Relaxed crystal structures

Gd2MoO6 (C2/c), relaxed in r2SCAN+rVV10:
{"group": "C2/c", "cell": {"a": 16.451, "b": 11.127, "c": 5.399, "beta": 108.09}, "sites": [["Gd", "4e", 0, 0.1098, 0.25], ["Gd", "4e", 0, 0.6343, 0.25], ["Gd", "8f", 0.1696, 0.1166, 0.882], ["Mo", "8f", 0.1543, 0.358, 0.438], ["O", "8f", 0.0739, 0.2372, 0.5848], ["O", "8f", 0.0808, 0.467, 0.4849], ["O", "8f", 0.092, 0.0171, 0.0795], ["O", "8f", 0.1058, 0.2792, 0.1346], ["O", "8f", 0.2289, 0.2963, 0.7342], ["O", "8f", 0.2336, 0.4481, 0.3603]]}

MgMoO4 (R-3), relaxed in r2SCAN+rVV10:
{"group": "R-3", "cell": {"a": 5.14, "c": 21.302}, "sites": [["Mg", "6c", 0, 0, 0.3319], ["Mo", "6c", 0, 0, 0.0846], ["O", "6c", 0, 0, 0.1639], ["O", "18f", 0.3251, -0.0045, 0.0539]]}

LiVMoO6 (P21/m), relaxed in r2SCAN+rVV10:
{"group": "P2_1/m", "cell": {"a": 9.319, "b": 3.611, "c": 6.618, "beta": 112.21}, "sites": [["Li", "2e", 0.7163, 0.25, 0.0213], ["Mo", "2e", 0.9218, 0.25, 0.6559], ["V", "2e", 0.5517, 0.25, 0.3498], ["O", "2e", 0.7807, 0.25, 0.7617], ["O", "2e", 0.7286, 0.25, 0.3282], ["O", "2e", 0.0914, 0.25, 0.8795], ["O", "2e", 0.4222, 0.25, 0.1045], ["O", "2e", 0.0659, 0.25, 0.4343], ["O", "2e", 0.446, 0.25, 0.5619]]}

LiVMoO6 (C2/m), relaxed in r2SCAN+rVV10:
{"group": "C2/m", "cell": {"a": 9.563, "b": 3.606, "c": 13.669, "beta": 114.36}, "sites": [["Li", "4i", 0.4676, 0, 0.0852], ["Mo", "4i", 0.1833, 0, 0.3315], ["V", "4i", 0.8085, 0, 0.1826], ["O", "4i", 0.0173, 0, 0.3519], ["O", "4i", 0.327, 0, 0.4538], ["O", "4i", 0.3048, 0, 0.2238], ["O", "4i", 0.9562, 0, 0.1464], ["O", "4i", 0.6581, 0, 0.0671], ["O", "4i", 0.6807, 0, 0.2794]]}

NaLiV2Mo2O12 (C2/m), relaxed in r2SCAN+rVV10:
{"group": "C2/m", "cell": {"a": 9.537, "b": 3.627, "c": 25.418, "beta": 92.42}, "sites": [["Li", "4i", 0.423, 0, 0.0422], ["Na", "4i", 0.7541, 0, 0.264], ["V", "4i", 0.7111, 0, 0.089], ["V", "4i", 0.4571, 0, 0.3417], ["Mo", "4i", 0.0073, 0, 0.161], ["Mo", "4i", 0.7567, 0, 0.4166], ["O", "4i", 0.8823, 0, 0.0739], ["O", "4i", 0.5315, 0, 0.1368], ["O", "4i", 0.6241, 0, 0.0321], ["O", "4i", 0.0951, 0, 0.2197], ["O", "4i", 0.1845, 0, 0.1096], ["O", "4i", 0.8308, 0, 0.1745], ["O", "4i", 0.6278, 0, 0.3328], ["O", "4i", 0.2868, 0, 0.3927], ["O", "4i", 0.3874, 0, 0.2811], ["O", "4i", 0.8433, 0, 0.4756], ["O", "4i", 0.9257, 0, 0.3602], ["O", "4i", 0.5819, 0, 0.4308]]}

LiCaV3MoO12 (C2/m), relaxed in r2SCAN+rVV10:
{"group": "C2/m", "cell": {"a": 9.444, "b": 3.587, "c": 25.59, "beta": 93.85}, "sites": [["Li", "4i", 0.425, 0, 0.042], ["Ca", "4i", 0.7493, 0, 0.2506], ["V", "4i", 0.7171, 0, 0.089], ["V", "4i", 0.4735, 0, 0.3442], ["V", "4i", 0.023, 0, 0.1577], ["Mo", "4i", 0.7706, 0, 0.4177], ["O", "4i", 0.8874, 0, 0.0731], ["O", "4i", 0.5468, 0, 0.1381], ["O", "4i", 0.6266, 0, 0.0321], ["O", "4i", 0.1129, 0, 0.2162], ["O", "4i", 0.1944, 0, 0.1089], ["O", "4i", 0.8544, 0, 0.1725], ["O", "4i", 0.6406, 0, 0.3283], ["O", "4i", 0.2989, 0, 0.3933], ["O", "4i", 0.3816, 0, 0.2859], ["O", "4i", 0.8512, 0, 0.4778], ["O", "4i", 0.9438, 0, 0.3629], ["O", "4i", 0.5908, 0, 0.4264]]}

Ga2MoO6 (Pbcn), relaxed in r2SCAN+rVV10:
{"group": "Pbcn", "cell": {"a": 4.5, "b": 16.571, "c": 4.877}, "sites": [["Ga", "4c", 0, 0.0549, 0.25], ["Mo", "4c", 0, 0.3865, 0.25], ["Ga", "4c", 0, 0.7267, 0.25], ["O", "8d", 0.2698, 0.1268, 0.43], ["O", "8d", 0.2652, 0.4605, 0.4074], ["O", "8d", 0.2741, 0.7975, 0.4251]]}

Ga2MoO6 (Pbcn), relaxed in r2SCAN:
{"group": "Pbcn", "cell": {"a": 4.514, "b": 16.621, "c": 4.885}, "sites": [["Ga", "4c", 0, 0.0548, 0.25], ["Mo", "4c", 0, 0.3865, 0.25], ["Ga", "4c", 0, 0.727, 0.25], ["O", "8d", 0.2704, 0.1263, 0.4305], ["O", "8d", 0.2654, 0.4602, 0.4073], ["O", "8d", 0.2754, 0.7974, 0.4252]]}

NaCa3MnMo3O16 (P-4), relaxed in r2SCAN+rVV10:
{"group": "P-4", "cell": {"a": 5.175, "c": 11.42}, "sites": [["Mn", "1a", 0, 0, 0], ["Na", "1c", 0.5, 0.5, 0], ["Ca", "1b", 0, 0, 0.5], ["Mo", "1d", 0.5, 0.5, 0.5], ["Mo", "2g", 0, 0.5, 0.2549], ["Ca", "2g", 0, 0.5, 0.7466], ["O", "4h", 0.2213, 0.1265, 0.0796], ["O", "4h", 0.7403, 0.6571, 0.585], ["O", "4h", 0.7552, 0.3589, 0.1692], ["O", "4h", 0.8441, 0.7523, 0.3358]]}

LiCa3MnMo3O16 (P-4), relaxed in r2SCAN+rVV10:
{"group": "P-4", "cell": {"a": 5.172, "c": 11.175}, "sites": [["Mn", "1a", 0, 0, 0], ["Li", "1c", 0.5, 0.5, 0], ["Ca", "1b", 0, 0, 0.5], ["Mo", "1d", 0.5, 0.5, 0.5], ["Mo", "2g", 0, 0.5, 0.2448], ["Ca", "2g", 0, 0.5, 0.7508], ["O", "4h", 0.2183, 0.1325, 0.0811], ["O", "4h", 0.7437, 0.6526, 0.5864], ["O", "4h", 0.7478, 0.364, 0.1586], ["O", "4h", 0.8507, 0.7502, 0.3308]]}

NaBa7MnMo7O32 (P-4), relaxed in r2SCAN+rVV10:
{"group": "P-4", "cell": {"a": 5.557, "c": 24.951}, "sites": [["Mn", "1a", 0, 0, 0], ["Na", "1c", 0.5, 0.5, 0], ["Mo", "2g", 0, 0.5, 0.1151], ["Ba", "2g", 0, 0.5, 0.8811], ["Mo", "2f", 0.5, 0.5, 0.2454], ["Ba", "2e", 0, 0, 0.2443], ["Mo", "2g", 0, 0.5, 0.6277], ["Ba", "2g", 0, 0.5, 0.3726], ["Mo", "1b", 0, 0, 0.5], ["Ba", "1d", 0.5, 0.5, 0.5], ["O", "4h", 0.1979, 0.1293, 0.0364], ["O", "4h", 0.7587, 0.3862, 0.0764], ["O", "4h", 0.8847, 0.7372, 0.1554], ["O", "4h", 0.6189, 0.2646, 0.2056], ["O", "4h", 0.7353, 0.6212, 0.2849], ["O", "4h", 0.2665, 0.8776, 0.3325], ["O", "4h", 0.3776, 0.2337, 0.4121], ["O", "4h", 0.2336, 0.1228, 0.5397]]}

NaSr5Ca2MnMo7O32 (P-4), relaxed in r2SCAN+rVV10:
{"group": "P-4", "cell": {"a": 5.318, "c": 23.429}, "sites": [["Mn", "1a", 0, 0, 0], ["Na", "1c", 0.5, 0.5, 0], ["Mo", "2g", 0, 0.5, 0.1197], ["Ca", "2g", 0, 0.5, 0.8783], ["Mo", "2f", 0.5, 0.5, 0.241], ["Sr", "2e", 0, 0, 0.2438], ["Mo", "2g", 0, 0.5, 0.6278], ["Sr", "2g", 0, 0.5, 0.3714], ["Mo", "1b", 0, 0, 0.5], ["Sr", "1d", 0.5, 0.5, 0.5], ["O", "4h", 0.2158, 0.1225, 0.0389], ["O", "4h", 0.7586, 0.3595, 0.0791], ["O", "4h", 0.8475, 0.7422, 0.1598], ["O", "4h", 0.6424, 0.2565, 0.2001], ["O", "4h", 0.7361, 0.6364, 0.2841], ["O", "4h", 0.2607, 0.8615, 0.3301], ["O", "4h", 0.3592, 0.24, 0.4138], ["O", "4h", 0.2383, 0.1409, 0.5421]]}

NaSr5Ca2MnMo7O32 (P2), relaxed in r2SCAN+rVV10:
{"group": "P2", "cell": {"a": 5.309, "b": 23.426, "c": 5.32, "beta": 90.1}, "sites": [["Mn", "1a", 0, 0.0001, 0], ["Na", "1d", 0.5, -0.0001, 0.5], ["Mo", "1b", 0, 0.1238, 0.5], ["Sr", "1c", 0.5, 0.1258, 0], ["Mo", "1d", 0.5, 0.2555, 0.5], ["Sr", "1a", 0, 0.2522, 0], ["Mo", "1c", 0.5, 0.3785, 0], ["Ca", "1b", 0, 0.376, 0.5], ["Mo", "1a", 0, 0.493, 0], ["Ca", "1d", 0.5, 0.4955, 0.5], ["Mo", "1b", 0, 0.6162, 0.5], ["Sr", "1c", 0.5, 0.6191, 0], ["Mo", "1d", 0.5, 0.7472, 0.5], ["Sr", "1a", 0, 0.7468, 0], ["Mo", "1c", 0.5, 0.8755, 0], ["Sr", "1b", 0, 0.8747, 0.5], ["O", "2e", 0.2128, 0.0389, 0.1274], ["O", "2e", 0.1273, 0.9613, 0.7878], ["O", "2e", 0.7543, 0.0824, 0.3705], ["O", "2e", 0.8655, 0.1653, 0.7455], ["O", "2e", 0.6341, 0.2123, 0.263], ["O", "2e", 0.7466, 0.2961, 0.6393], ["O", "2e", 0.2696, 0.336, 0.849], ["O", "2e", 0.3425, 0.4182, 0.2397], ["O", "2e", 0.1575, 0.4532, 0.7604], ["O", "2e", 0.2307, 0.5354, 0.151], ["O", "2e", 0.754, 0.5754, 0.3603], ["O", "2e", 0.8645, 0.6593, 0.7367], ["O", "2e", 0.6376, 0.7053, 0.2598], ["O", "2e", 0.7405, 0.789, 0.6393], ["O", "2e", 0.2554, 0.8339, 0.8623], ["O", "2e", 0.3702, 0.9172, 0.2437]]}
